Relaxed crystal structures

KCu2S2 (P-3m1), relaxed in r2SCAN+rVV10:
{"group": "P-3m1", "cell": {"a": 3.823, "c": 7.445}, "sites": [["K", "1a", 0, 0, 0], ["Cu", "2d", "1/3", "2/3", 0.619], ["S", "2d", "1/3", "2/3", 0.2965]]}

CsCu2S2 (I4/mmm), relaxed in r2SCAN+rVV10:
{"group": "I4/mmm", "cell": {"a": 3.864, "c": 14.09}, "sites": [["Cs", "2a", 0, 0, 0], ["Cu", "4d", 0, 0.5, 0.25], ["S", "4e", 0, 0, 0.3431]]}

Na2Cu2S2Br (R-3m), relaxed in r2SCAN+rVV10:
{"group": "R-3m", "cell": {"a": 3.851, "c": 30.785}, "sites": [["Br", "3a", 0, 0, 0], ["Na", "6c", 0, 0, 0.3921], ["Cu", "6c", 0, 0, 0.1384], ["S", "6c", 0, 0, 0.2155]]}

KCu2S2 (Pnma), relaxed in r2SCAN+rVV10:
{"group": "Pnma", "cell": {"a": 9.214, "b": 3.852, "c": 10.086}, "sites": [["K", "4c", 0.2537, 0.75, 0.3265], ["Cu", "4c", 0.0422, 0.25, 0.1148], ["Cu", "4c", 0.4079, 0.75, 0.0509], ["S", "4c", 0.4773, 0.25, 0.1608], ["S", "4c", 0.151, 0.75, 0.0449]]}

KCu2S2 (P42/m), relaxed in r2SCAN+rVV10:
{"group": "P4_2/m", "cell": {"a": 8.266, "c": 3.587}, "sites": [["K", "2c", 0, 0.5, 0], ["Cu", "4j", 0.1509, 0.9214, 0], ["S", "4j", 0.2385, 0.182, 0]]}
